Relaxed structures from a DFT study of the intrinsic stacking fault on (111) in a random zinc-blende ZnSe0.75S0.25 alloy

They can include metastable forms and reference structures, such as a clean host or a free molecule. Learned potentials proposed many of the starting structures, and made any amorphous part.

The alloy (18 S, 54 Se and 72 Zn atoms), relaxed in r2SCAN:
144
Lattice="11.8718 -6.8542 0 0 13.7083 0 0 -2.2847 19.4077" pbc="T T T"
Zn 9.895 -5.72 0.428
Zn 3.971 -2.297 0.375
Zn 11.788 -2.343 0.364
Zn 1.897 1.096 0.381
Zn 9.879 1.161 0.381
Zn 3.955 4.566 0.427
Zn 7.919 4.673 0.392
Zn 11.857 4.67 0.387
Zn 6.02 7.946 0.372
Zn 1.977 7.994 0.382
Zn 7.989 -2.333 0.456
Zn 5.94 1.147 0.488
S 9.89 -5.707 2.809
Se 3.999 -2.268 2.814
S 7.926 -2.303 2.807
Se 11.824 -2.327 2.813
Se 1.968 1.147 2.829
S 5.954 1.127 2.833
Se 9.849 1.133 2.821
Se 7.922 4.604 2.846
Se 11.841 4.624 2.836
Se 1.968 7.994 2.822
Se 5.987 7.988 2.822
Se 3.984 4.554 2.866
Zn 7.992 -4.534 3.574
Zn 9.819 -1.181 3.601
Zn 2 -1.145 3.643
Zn 6.029 -1.117 3.563
Zn 4.027 2.223 3.619
Zn 7.845 2.282 3.617
Zn 11.84 2.307 3.624
Zn 1.951 5.68 3.624
Zn 3.983 9.137 3.61
Zn 11.8 -4.623 3.665
Zn 9.873 5.812 3.709
Zn 5.95 5.719 3.752
Se 7.948 -4.62 6.029
S 11.841 -4.606 6.02
Se 9.884 -1.161 6.044
Se 5.954 -1.133 6.021
Se 3.977 9.104 6.05
Se 1.958 -1.121 6.08
Se 3.967 2.291 6.07
Se 7.906 2.344 6.07
Se 11.848 2.327 6.069
Se 1.982 5.674 6.061
S 5.972 5.696 6.104
S 9.868 5.752 6.069
Zn 11.789 -6.817 6.812
Zn 9.952 -3.476 6.831
Zn 5.968 -3.432 6.842
Zn 1.887 3.343 6.821
Zn 4.032 6.785 6.839
Zn 0 6.866 6.845
Zn 3.968 -0.001 6.904
Zn 7.917 0.035 6.88
Zn 5.924 3.492 6.936
Zn 9.887 3.541 6.895
Zn 7.913 6.785 6.887
Zn 2.001 10.279 6.877
S 7.911 6.8 9.25
Se 11.833 -6.86 9.261
Se 5.94 -3.442 9.288
Se 9.884 -3.45 9.272
Se 11.859 0.021 9.285
Se 7.906 0.067 9.317
Se 1.981 3.398 9.279
S 5.975 3.444 9.289
S 9.853 3.478 9.256
Se 4.004 6.813 9.281
Se 1.981 10.288 9.318
Se 3.977 0.015 9.358
Zn 7.909 4.573 10.035
Zn 9.8 -5.77 10.06
Zn 7.914 -2.257 10.092
Zn 11.867 -2.285 10.111
Zn 9.902 1.268 10.067
Zn 4.037 4.5 10.067
Zn 11.787 4.536 10.053
Zn 6.028 7.943 10.069
Zn 2.006 7.974 10.1
Zn 3.974 -2.291 10.207
Zn 1.944 1.12 10.176
Zn 5.938 1.257 10.17
Se 9.895 -5.723 12.51
Se 7.868 -2.258 12.539
S 1.997 1.106 12.527
S 5.901 1.165 12.53
Se 9.888 1.169 12.526
Se 3.984 4.499 12.521
Se 7.897 4.548 12.504
Se 1.99 8.006 12.547
Se 5.949 8.018 12.526
Se 0.024 11.443 12.504
S 3.969 -2.25 12.558
Se 0.001 4.558 12.555
Zn 0.06 0.037 13.324
Zn 3.964 0.01 13.251
Zn 7.833 0.067 13.294
Zn 1.984 3.323 13.3
Zn 3.975 6.815 13.321
Zn 2.047 10.337 13.322
Zn 5.862 -3.384 13.386
Zn 9.855 -3.431 13.354
Zn 11.868 0.007 13.409
Zn 5.955 3.347 13.417
Zn 9.911 3.462 13.369
Zn 7.92 6.837 13.374
S 5.912 -3.424 15.747
Se 3.987 0.008 15.716
Se 7.907 0.003 15.747
Se 1.993 3.435 15.745
Se 11.86 -6.846 15.787
Se 9.861 -3.434 15.803
S 11.865 -0.004 15.759
S 5.973 3.421 15.78
Se 9.889 3.432 15.812
Se 3.962 6.847 15.765
Se 7.903 6.838 15.817
Se 1.981 10.288 15.779
Zn 11.866 -2.219 16.532
Zn 9.949 1.097 16.541
Zn 4.042 4.522 16.531
Zn 1.915 7.954 16.531
Zn 4.022 -2.301 16.555
Zn 7.815 -2.313 16.551
Zn 1.995 1.14 16.575
Zn 5.946 1.212 16.564
Zn 5.926 8.08 16.551
Zn 9.882 -5.721 16.696
Zn 7.861 4.529 16.659
Zn 0.003 11.437 16.673
S 9.876 -5.771 19.048
Se 3.954 -2.269 19.002
Se 7.894 -2.318 19.009
Se 11.856 -2.305 18.976
Se 1.959 1.125 19.009
Se 5.955 1.157 19.013
Se 9.892 1.18 18.985
Se 3.99 4.563 18.978
S 7.96 4.592 19.013
S 11.825 4.602 19.024
Se 1.949 8.017 18.98
Se 5.98 7.986 18.999

The alloy (18 S, 54 Se and 72 Zn atoms), relaxed in r2SCAN:
144
Lattice="11.8718 -6.8542 0 0 13.7083 0 1.9786 1.1424 19.4077" pbc="T T T"
Zn 11.786 -2.339 0.36
Zn 1.897 1.098 0.38
Zn 9.878 1.166 0.38
Zn 3.952 4.568 0.423
Zn 7.924 4.676 0.39
Zn 11.858 4.67 0.397
Zn 6.026 7.948 0.368
Zn 1.974 7.998 0.385
Zn 9.898 7.989 0.426
Zn 3.973 11.407 0.382
Zn 7.988 -2.337 0.456
Zn 5.937 1.145 0.487
S 7.925 -2.306 2.807
Se 11.822 -2.327 2.81
Se 1.968 1.147 2.828
S 5.953 1.124 2.832
Se 9.847 1.133 2.82
Se 7.923 4.604 2.844
Se 11.841 4.622 2.843
Se 1.966 7.995 2.824
Se 5.987 7.985 2.819
S 9.89 8.001 2.808
Se 3.997 11.437 2.818
Se 3.982 4.554 2.863
Zn 9.819 -1.183 3.599
Zn 6.028 -1.119 3.564
Zn 4.028 2.223 3.617
Zn 7.843 2.283 3.616
Zn 11.837 2.304 3.627
Zn 1.948 5.68 3.623
Zn 3.985 9.133 3.612
Zn 7.991 9.173 3.574
Zn 2 12.564 3.645
Zn 11.799 -4.623 3.663
Zn 5.95 5.716 3.75
Zn 9.873 5.813 3.711
S 11.839 -4.607 6.018
Se 9.887 -1.161 6.043
Se 5.953 -1.135 6.022
Se 7.945 9.091 6.028
Se 3.971 2.293 6.068
Se 7.907 2.348 6.07
Se 11.848 2.327 6.072
Se 1.982 5.676 6.06
S 5.974 5.695 6.103
S 9.871 5.752 6.071
Se 3.98 9.107 6.051
Se 1.956 12.591 6.082
Zn 9.95 -3.478 6.831
Zn 11.873 0.012 6.85
Zn 1.887 3.342 6.809
Zn 4.033 6.786 6.835
Zn 11.788 6.893 6.822
Zn 3.968 0.001 6.903
Zn 7.918 0.036 6.869
Zn 5.926 3.493 6.945
Zn 9.889 3.542 6.9
Zn 7.914 6.787 6.88
Zn 2.001 10.28 6.872
Zn 5.968 10.278 6.854
S 7.917 6.802 9.241
Se 9.88 -3.456 9.273
Se 11.857 0.022 9.29
Se 7.904 0.065 9.303
Se 1.978 3.393 9.263
S 5.976 3.441 9.3
S 9.857 3.478 9.262
Se 4.004 6.816 9.277
Se 11.83 6.847 9.273
Se 1.978 10.287 9.312
Se 5.941 10.266 9.303
Se 3.973 0.015 9.355
Zn 7.914 4.583 10.033
Zn 11.867 -2.293 10.096
Zn 7.92 -2.248 10.096
Zn 9.89 1.264 10.064
Zn 4.024 4.501 10.053
Zn 11.794 4.534 10.067
Zn 6.035 7.932 10.067
Zn 9.796 7.936 10.077
Zn 2.008 7.979 10.099
Zn 1.945 1.124 10.178
Zn 5.939 1.243 10.169
Zn 3.962 11.419 10.206
Se 11.879 -2.309 12.537
Se 7.885 -2.24 12.544
S 2.001 1.115 12.529
S 5.905 1.134 12.532
Se 9.866 1.158 12.522
Se 3.953 4.501 12.504
Se 7.907 4.575 12.498
Se 11.91 4.585 12.522
Se 1.995 8.014 12.548
Se 5.966 7.996 12.523
Se 9.89 7.985 12.533
S 3.949 11.462 12.556
Zn 3.953 0.013 13.271
Zn 1.972 3.32 13.335
Zn 5.946 3.344 13.31
Zn 9.908 3.451 13.343
Zn 3.978 6.811 13.313
Zn 11.942 6.9 13.325
Zn 5.862 10.324 13.303
Zn 9.869 -3.422 13.361
Zn 11.863 -0.004 13.354
Zn 7.832 0.066 13.376
Zn 2.053 10.327 13.379
Zn 7.928 6.846 13.453
Se 3.953 0.004 15.744
S 7.893 0.013 15.74
S 1.989 10.286 15.738
Se 9.873 -3.436 15.809
Se 11.847 -0.005 15.803
Se 1.959 3.411 15.794
Se 5.971 3.423 15.755
Se 9.901 3.427 15.781
Se 3.975 6.865 15.756
S 7.946 6.858 15.805
Se 11.874 6.86 15.783
Se 5.925 10.287 15.751
Zn 7.897 -2.194 16.539
Zn 11.95 4.533 16.535
Zn 6.014 7.966 16.539
Zn 1.977 8.074 16.527
Zn 3.892 11.393 16.539
Zn 5.992 1.108 16.56
Zn 9.799 1.107 16.561
Zn 3.965 4.561 16.565
Zn 7.932 4.642 16.572
Zn 9.851 7.962 16.65
Zn 11.856 -2.296 16.69
Zn 1.981 1.138 16.681
S 13.806 -5.684 19.028
Se 7.957 -2.295 18.99
S 11.854 -2.343 19.045
Se 9.872 1.106 19.016
Se 5.928 1.15 19.004
Se 3.933 4.554 19.004
Se 7.936 4.586 19.021
Se 11.877 4.612 18.981
Se 1.962 7.983 18.973
Se 5.968 7.998 18.984
S 9.946 8.021 19.007
Se 3.927 11.448 18.984

The alloy (18 S, 54 Se and 72 Zn atoms), relaxed in r2SCAN:
144
Lattice="11.8718 -6.8542 0 0 13.7083 0 -1.9786 1.1424 19.4078" pbc="T T T"
Zn 11.784 -2.345 0.361
Zn 1.902 1.096 0.375
Zn 9.875 1.161 0.389
Zn 3.956 4.568 0.418
Zn 7.918 4.68 0.389
Zn 6.022 7.949 0.37
Zn 1.973 7.992 0.382
Zn 9.896 7.992 0.424
Zn 3.972 11.407 0.381
Zn -0.012 11.522 0.394
Zn 7.988 -2.336 0.464
Zn 5.939 1.149 0.487
S 9.891 -5.706 2.806
Se 3.999 -2.271 2.817
S 7.927 -2.306 2.812
Se 1.972 1.144 2.825
S 5.955 1.126 2.832
Se 9.848 1.132 2.828
Se -0.05 4.523 2.81
Se 7.924 4.606 2.843
Se 1.967 7.991 2.821
Se 5.987 7.986 2.82
Se -0.029 11.475 2.841
Se 3.985 4.554 2.86
Zn 7.992 -4.537 3.575
Zn 9.821 -1.183 3.604
Zn 2.001 -1.146 3.644
Zn 6.029 -1.118 3.564
Zn 4.029 2.224 3.616
Zn 7.843 2.285 3.617
Zn 1.95 5.676 3.621
Zn 3.982 9.134 3.61
Zn -0.031 9.158 3.628
Zn -0.068 2.228 3.662
Zn 5.951 5.716 3.749
Zn 9.875 5.814 3.709
Se 9.886 -1.159 6.047
Se 5.953 -1.134 6.022
S -0.03 2.246 6.019
Se 3.974 9.107 6.049
Se 7.944 9.089 6.029
Se 1.955 -1.121 6.081
Se 3.97 2.294 6.068
Se 7.903 2.349 6.07
Se 1.978 5.672 6.059
S 5.974 5.694 6.101
S 9.869 5.756 6.07
Se -0.023 9.181 6.073
Zn 9.951 -3.478 6.823
Zn 5.965 -3.433 6.847
Zn 1.888 3.34 6.82
Zn 4.031 6.785 6.823
Zn -0.082 13.747 6.821
Zn 3.966 0.001 6.897
Zn 7.916 0.038 6.874
Zn 5.923 3.494 6.948
Zn 9.888 3.544 6.891
Zn 7.912 6.786 6.887
Zn 0.001 6.867 6.854
Zn 2 10.28 6.884
S 9.856 3.479 9.25
S 7.911 6.8 9.25
Se 9.884 -3.453 9.261
Se 3.972 0.014 9.348
Se 7.905 0.068 9.309
Se 1.985 3.391 9.278
S 5.973 3.442 9.304
Se 4.006 6.813 9.262
Se -0.011 6.878 9.296
Se 1.979 10.288 9.326
Se 5.938 10.263 9.295
Se -0.035 13.701 9.273
Zn 7.918 4.574 10.035
Zn 7.918 -2.254 10.078
Zn 9.894 1.274 10.065
Zn 4.03 4.513 10.067
Zn -0.005 4.561 10.098
Zn 6.022 7.933 10.069
Zn 9.8 7.94 10.061
Zn 2.022 7.97 10.1
Zn -0.089 11.387 10.067
Zn 3.972 -2.281 10.209
Zn 1.952 1.117 10.19
Zn 5.93 1.243 10.168
Se 7.877 -2.254 12.523
S 2.009 1.106 12.546
S 5.887 1.134 12.529
Se 9.868 1.177 12.523
Se -0.001 4.544 12.537
Se 3.965 4.532 12.52
Se 7.915 4.553 12.502
Se 2.027 7.998 12.548
Se 5.934 8.002 12.527
Se 9.892 7.994 12.511
Se 0.014 11.436 12.52
S 3.969 -2.232 12.559
Zn 5.869 -3.387 13.332
Zn 0.059 0.044 13.318
Zn 3.957 0.008 13.331
Zn 7.827 0.055 13.314
Zn 1.986 3.329 13.305
Zn 5.941 3.339 13.315
Zn 0 6.864 13.323
Zn 2.057 10.333 13.301
Zn 9.852 -3.421 13.361
Zn 9.907 3.451 13.419
Zn 3.988 6.819 13.431
Zn 7.915 6.849 13.372
S 3.952 0.003 15.711
Se 9.864 -3.427 15.813
Se 0.003 0.009 15.776
Se 7.882 0.004 15.774
Se 2.007 3.419 15.753
Se 5.945 3.407 15.76
S 9.894 3.431 15.764
Se 7.907 6.845 15.815
Se 0.011 6.88 15.764
S 3.991 6.852 15.791
Se 1.991 10.295 15.75
Se 5.912 10.272 15.789
Zn 3.953 -2.19 16.55
Zn 9.878 1.216 16.536
Zn 2.065 7.97 16.53
Zn -0.056 11.388 16.533
Zn 2.058 1.104 16.555
Zn 5.842 1.1 16.566
Zn 7.977 4.517 16.555
Zn 0.007 4.571 16.568
Zn 3.978 4.633 16.554
Zn 5.883 7.966 16.65
Zn 9.891 -5.71 16.681
Zn 7.883 -2.282 16.683
S 9.847 -5.683 19.03
Se 4.002 -2.292 18.996
S 7.89 -2.339 19.04
Se 1.98 1.149 19.001
Se 5.914 1.104 19.017
Se 9.869 1.123 18.979
Se -0.022 4.554 19.006
Se 3.981 4.585 19.008
Se 7.914 4.607 18.995
Se 2.011 7.997 18.977
S 5.983 8.026 19.006
Se -0.029 11.443 18.981

The alloy (18 S, 54 Se and 72 Zn atoms), relaxed in r2SCAN:
144
Lattice="11.8718 -6.8542 0 0 13.7083 0 1.9786 1.1424 19.4082" pbc="T T T"
Zn 7.99 -2.331 0.438
Zn 11.791 -2.342 0.355
Zn 1.902 1.096 0.375
Zn 9.887 1.18 0.413
Zn 3.941 4.556 0.435
Zn 7.911 4.673 0.385
Zn 11.866 4.67 0.379
Zn 6.011 7.94 0.365
Zn 1.971 8 0.377
Zn 9.901 7.993 0.438
Zn 3.985 11.406 0.411
Zn 5.94 1.143 0.475
S 7.926 -2.303 2.794
Se 11.825 -2.329 2.806
Se 1.969 1.148 2.823
S 5.957 1.122 2.825
Se 9.853 1.138 2.843
Se 7.919 4.603 2.842
Se 11.843 4.621 2.83
Se 1.966 7.997 2.819
Se 5.983 7.983 2.818
S 9.893 8.004 2.815
Se 4.004 11.438 2.838
Se 3.981 4.552 2.869
Zn 9.82 -1.186 3.596
Zn 6.037 -1.116 3.568
Zn 4.031 2.219 3.613
Zn 7.84 2.283 3.621
Zn 11.846 2.312 3.636
Zn 1.947 5.682 3.621
Zn 3.983 9.13 3.618
Zn 7.988 9.175 3.567
Zn 1.997 12.566 3.641
Zn 11.803 -4.622 3.667
Zn 9.874 5.81 3.703
Zn 5.949 5.716 3.753
S 11.84 -4.607 6.022
Se 9.884 -1.162 6.041
Se 5.957 -1.133 6.025
Se 7.943 9.091 6.022
Se 3.969 2.292 6.063
Se 7.902 2.346 6.074
Se 11.851 2.329 6.079
Se 1.98 5.675 6.058
S 5.97 5.694 6.105
S 9.869 5.751 6.065
Se 3.977 9.105 6.058
Se 1.954 12.587 6.077
Zn 9.948 -3.477 6.828
Zn 11.871 0.011 6.846
Zn 1.889 3.342 6.813
Zn 4.029 6.785 6.84
Zn 11.788 6.89 6.817
Zn 3.966 0 6.895
Zn 7.919 0.036 6.881
Zn 5.92 3.491 6.945
Zn 9.886 3.543 6.895
Zn 7.913 6.787 6.876
Zn 2.002 10.283 6.886
Zn 5.968 10.277 6.852
S 7.915 6.803 9.238
Se 9.884 -3.451 9.269
Se 3.971 0.017 9.346
Se 11.86 0.02 9.286
Se 7.908 0.066 9.318
Se 1.99 3.395 9.27
S 5.966 3.439 9.299
S 9.852 3.479 9.256
Se 4 6.819 9.281
Se 11.836 6.839 9.268
Se 1.983 10.294 9.327
Se 5.945 10.266 9.301
Zn 7.902 4.579 10.019
Zn 7.921 -2.252 10.096
Zn 11.876 -2.295 10.088
Zn 9.902 1.269 10.06
Zn 4.031 4.512 10.069
Zn 11.784 4.526 10.067
Zn 6.031 7.934 10.06
Zn 9.806 7.936 10.052
Zn 2.002 7.982 10.099
Zn 1.946 1.122 10.17
Zn 5.931 1.239 10.163
Zn 3.979 11.431 10.201
Se 7.88 -2.254 12.541
Se 11.885 -2.318 12.523
S 1.998 1.117 12.517
S 5.894 1.131 12.521
Se 9.882 1.173 12.512
Se 3.969 4.517 12.52
Se 7.89 4.556 12.478
Se 11.89 4.576 12.518
Se 1.987 8.017 12.542
Se 5.944 7.996 12.51
Se 9.908 7.989 12.497
S 3.974 11.477 12.546
Zn 11.954 -4.636 13.324
Zn 5.877 -1.085 13.349
Zn 9.904 -1.136 13.33
Zn 3.942 2.192 13.296
Zn 7.817 2.242 13.292
Zn 1.991 5.703 13.339
Zn 9.879 5.701 13.336
Zn 7.934 9.144 13.347
Zn 3.974 9.244 13.287
Zn 2.039 12.606 13.278
Zn 11.864 2.299 13.414
Zn 5.927 5.705 13.393
S 5.938 -1.131 15.72
Se 7.9 2.281 15.74
S 5.928 5.703 15.745
Se 3.964 9.156 15.736
Se 1.995 12.571 15.74
Se 11.882 -4.579 15.791
Se 9.905 -1.124 15.78
Se 3.96 2.256 15.754
S 11.862 2.295 15.763
Se 1.972 5.72 15.786
Se 9.868 5.706 15.782
Se 7.915 9.134 15.79
Zn 7.851 -2.234 16.536
Zn 11.876 4.509 16.534
Zn 4.019 4.591 16.533
Zn 5.922 7.915 16.531
Zn 1.919 8.056 16.53
Zn 4.035 11.47 16.534
Zn 5.944 1.061 16.555
Zn 9.942 1.196 16.558
Zn 7.829 4.589 16.555
Zn 11.867 -2.296 16.681
Zn 1.978 1.136 16.675
Zn 9.905 7.996 16.674
S 13.805 -5.679 19.026
Se 7.954 -2.303 18.992
S 11.855 -2.345 19.04
Se 5.928 1.138 19.006
Se 9.899 1.125 19.016
Se 3.936 4.55 18.983
Se 7.919 4.579 19.011
Se 11.869 4.616 18.984
Se 1.95 7.983 18.981
Se 5.951 7.979 18.982
S 9.949 8.028 19.028
Se 3.953 11.457 18.984

The alloy (18 S, 54 Se and 72 Zn atoms), relaxed in r2SCAN:
144
Lattice="11.8718 -6.8542 0 0 13.7083 0 -1.9786 1.1424 19.4079" pbc="T T T"
Zn 9.891 -5.711 0.413
Zn 11.777 -2.34 0.353
Zn 1.893 1.097 0.391
Zn 9.884 1.174 0.382
Zn 3.949 4.564 0.397
Zn 7.908 4.677 0.417
Zn 6.021 7.937 0.364
Zn 1.971 8.003 0.412
Zn 3.988 11.4 0.379
Zn -0.013 11.524 0.373
Zn 7.997 -2.337 0.477
Zn 5.948 1.142 0.484
S 9.889 -5.703 2.799
Se 4.004 -2.274 2.817
S 7.928 -2.305 2.82
Se 1.965 1.147 2.834
S 5.959 1.123 2.831
Se 9.851 1.138 2.823
Se -0.053 4.525 2.805
Se 3.983 4.553 2.844
Se 1.965 7.996 2.842
Se 5.985 7.981 2.817
Se -0.03 11.475 2.826
Se 7.917 4.605 2.862
Zn 7.99 -4.54 3.573
Zn 9.823 -1.178 3.603
Zn 2 -1.149 3.636
Zn 6.03 -1.118 3.569
Zn 4.03 2.225 3.609
Zn 7.845 2.28 3.623
Zn 1.95 5.673 3.617
Zn 3.988 9.134 3.618
Zn -0.035 9.167 3.635
Zn -0.076 2.232 3.665
Zn 9.877 5.816 3.702
Zn 5.94 5.716 3.756
Se 9.888 -1.158 6.045
Se 5.957 -1.135 6.026
S -0.032 2.248 6.02
Se 7.946 9.089 6.027
Se 1.956 -1.121 6.074
Se 3.97 2.292 6.061
Se 7.906 2.344 6.075
Se 1.983 5.673 6.056
S 5.968 5.692 6.107
S 9.871 5.753 6.064
Se 3.979 9.106 6.057
Se -0.022 9.185 6.079
Zn 9.951 -3.476 6.828
Zn 1.89 3.341 6.815
Zn 4.029 6.786 6.839
Zn 0.005 6.868 6.847
Zn -0.082 13.745 6.817
Zn 5.97 -3.433 6.852
Zn 3.967 0 6.893
Zn 7.92 0.034 6.882
Zn 5.922 3.489 6.944
Zn 9.886 3.545 6.898
Zn 7.912 6.784 6.877
Zn 2.004 10.284 6.884
S 7.911 6.799 9.238
Se 9.884 -3.45 9.269
Se 3.971 0.014 9.345
Se 7.909 0.062 9.318
Se 1.988 3.397 9.272
S 5.967 3.434 9.298
S 9.847 3.48 9.259
Se 3.999 6.822 9.28
Se -0.01 6.879 9.288
Se 1.983 10.3 9.325
Se 5.944 10.263 9.3
Se -0.04 13.697 9.268
Zn 7.898 4.578 10.027
Zn 7.919 -2.256 10.095
Zn 9.901 1.269 10.061
Zn 4.034 4.513 10.062
Zn 0.002 4.565 10.091
Zn 6.03 7.933 10.064
Zn 9.797 7.938 10.051
Zn 2.004 7.989 10.098
Zn -0.091 11.383 10.062
Zn 3.982 -2.279 10.206
Zn 1.946 1.121 10.166
Zn 5.932 1.234 10.163
Se 7.874 -2.262 12.539
S 2.003 1.113 12.512
S 5.899 1.121 12.52
Se 9.88 1.174 12.514
Se 0.01 4.544 12.526
Se 3.982 4.522 12.512
Se 7.883 4.559 12.487
Se 1.996 8.027 12.54
Se 5.948 7.997 12.517
Se 9.891 7.992 12.496
Se 0.018 11.432 12.511
S 3.983 -2.238 12.553
Zn 2.045 -1.112 13.269
Zn 9.885 -1.138 13.329
Zn 0.075 2.212 13.294
Zn 3.951 2.196 13.277
Zn 7.814 2.244 13.296
Zn 2.004 5.708 13.316
Zn 9.88 5.702 13.331
Zn 3.986 9.239 13.308
Zn 7.924 -4.559 13.375
Zn 5.883 -1.091 13.365
Zn 5.925 5.718 13.418
Zn -0.006 9.153 13.406
S 5.95 -1.139 15.743
Se 3.979 2.271 15.732
Se 7.887 2.284 15.743
Se 2.007 12.544 15.727
Se 9.86 -1.129 15.779
Se -0.004 2.256 15.752
Se 1.996 5.727 15.759
S 5.924 5.734 15.774
Se 9.873 5.708 15.776
S -0.002 9.144 15.754
Se 3.984 9.145 15.762
Se 7.895 9.147 15.826
Zn 4.049 -2.246 16.549
Zn 9.944 1.2 16.532
Zn 4.025 4.59 16.55
Zn 7.827 4.6 16.54
Zn 1.926 8.053 16.529
Zn 0.005 11.359 16.53
Zn 7.834 -2.243 16.647
Zn 1.994 1.132 16.583
Zn 5.933 1.053 16.566
Zn -0.001 4.564 16.556
Zn 5.932 7.926 16.644
Zn 9.887 7.998 16.67
S 9.846 -5.677 19.023
Se 4.024 -2.304 18.999
S 7.884 -2.332 19.017
Se 5.934 1.097 19.021
Se 9.882 1.132 18.982
Se 1.97 1.152 19.026
Se -0.033 4.549 18.999
Se 3.985 4.576 19.007
Se 7.893 4.625 18.989
Se 1.99 8.006 18.981
S 5.985 8.011 19.007
Se -0.015 11.443 18.982

The alloy (18 S, 54 Se and 72 Zn atoms), relaxed in r2SCAN:
144
Lattice="11.8718 -6.8542 0 0 13.7083 0 0 -2.2847 19.4077" pbc="T T T"
Zn 9.898 -5.723 0.417
Zn 3.984 -2.298 0.368
Zn 7.987 -2.334 0.439
Zn 11.784 -2.348 0.382
Zn 1.898 1.09 0.373
Zn 9.877 1.18 0.378
Zn 3.952 4.556 0.409
Zn 7.91 4.679 0.384
Zn 11.862 4.68 0.402
Zn 6.015 7.931 0.402
Zn 1.975 8.001 0.378
Zn 5.943 1.141 0.513
S 9.892 -5.709 2.801
Se 4.004 -2.27 2.809
S 7.926 -2.304 2.795
Se 11.823 -2.331 2.825
Se 1.966 1.143 2.822
S 5.956 1.121 2.848
Se 9.849 1.139 2.82
Se 7.917 4.605 2.841
Se 11.842 4.623 2.844
Se 1.967 7.997 2.82
Se 5.984 7.981 2.842
Se 3.983 4.552 2.853
Zn 7.996 -4.533 3.568
Zn 9.816 -1.179 3.597
Zn 2.006 -1.147 3.64
Zn 6.032 -1.124 3.569
Zn 4.024 2.223 3.613
Zn 7.846 2.285 3.621
Zn 11.84 2.307 3.629
Zn 1.953 5.681 3.62
Zn 3.98 9.139 3.615
Zn 11.8 -4.63 3.667
Zn 9.87 5.813 3.706
Zn 5.946 5.709 3.759
Se 7.947 -4.616 6.024
S 11.841 -4.608 6.022
Se 9.885 -1.158 6.041
Se 5.957 -1.136 6.026
Se 1.958 -1.119 6.076
Se 3.969 2.294 6.064
Se 7.905 2.348 6.074
Se 11.849 2.329 6.074
Se 1.982 5.676 6.059
S 5.968 5.694 6.109
S 9.868 5.754 6.066
Se 3.975 9.109 6.055
Zn 11.79 -6.819 6.817
Zn 9.951 -3.475 6.829
Zn 1.889 3.343 6.816
Zn 4.029 6.789 6.839
Zn 0 6.868 6.846
Zn 5.969 -3.434 6.852
Zn 3.969 0.002 6.895
Zn 7.92 0.037 6.88
Zn 5.922 3.491 6.945
Zn 9.887 3.544 6.896
Zn 7.911 6.788 6.877
Zn 2 10.285 6.884
S 7.91 6.8 9.238
Se 11.837 -6.869 9.267
Se 9.885 -3.456 9.27
Se 5.942 -3.448 9.301
Se 3.975 0.016 9.346
Se 11.858 0.022 9.288
Se 7.912 0.063 9.317
Se 1.991 3.393 9.273
S 5.97 3.437 9.299
S 9.849 3.48 9.256
Se 3.996 6.822 9.281
Se 1.98 10.298 9.325
Zn 7.902 4.579 10.024
Zn 9.801 -5.778 10.05
Zn 7.919 -2.257 10.089
Zn 9.901 1.272 10.066
Zn 4.035 4.514 10.064
Zn 11.78 4.528 10.066
Zn 0.004 4.561 10.087
Zn 6.028 7.93 10.067
Zn 1.999 7.987 10.099
Zn 3.978 -2.279 10.2
Zn 1.948 1.118 10.171
Zn 5.937 1.237 10.162
Se 9.898 -5.733 12.495
Se 7.876 -2.257 12.532
S 3.974 -2.233 12.546
S 2.002 1.109 12.517
S 5.904 1.13 12.519
Se 9.881 1.186 12.52
Se 0.013 4.541 12.521
Se 3.982 4.524 12.513
Se 7.894 4.56 12.486
Se 1.986 8.031 12.541
Se 5.944 7.991 12.519
Se 0.011 11.434 12.517
Zn 7.933 -4.563 13.347
Zn 2.033 -1.117 13.281
Zn 5.875 -1.086 13.345
Zn 9.893 -1.129 13.313
Zn 0.072 2.211 13.295
Zn 3.95 2.195 13.275
Zn 7.814 2.254 13.31
Zn 2.003 5.712 13.315
Zn 3.98 9.244 13.295
Zn 11.865 2.312 13.428
Zn 5.939 5.702 13.417
Zn 9.881 5.694 13.364
Se 1.983 -1.178 15.744
S 5.931 -1.13 15.717
Se 3.975 2.264 15.728
Se 3.975 9.155 15.745
Se 7.917 -4.57 15.791
Se 11.857 -4.596 15.752
Se 9.876 -1.111 15.759
Se 7.891 2.302 15.762
S 11.871 2.315 15.78
Se 1.997 5.734 15.758
S 5.952 5.7 15.773
Se 9.874 5.688 15.819
Zn 4.042 -2.239 16.55
Zn 7.834 -2.236 16.547
Zn 9.946 1.21 16.537
Zn 4.027 4.59 16.528
Zn 5.934 7.917 16.547
Zn 1.924 8.061 16.532
Zn 11.87 -2.288 16.553
Zn 1.983 1.127 16.569
Zn 5.94 1.055 16.56
Zn 11.869 4.51 16.638
Zn 7.842 4.596 16.648
Zn 9.888 -5.725 16.687
S 9.877 -5.77 19.043
Se 3.963 -2.265 19.002
Se 7.897 -2.306 19.008
Se 11.849 -2.312 18.997
Se 1.948 1.122 19.007
Se 5.956 1.133 19.013
Se 9.894 1.207 18.987
Se 3.986 4.565 18.98
S 7.954 4.602 19.01
S 11.828 4.596 19.001
Se 1.951 8.033 18.984
Se 5.983 7.953 18.999
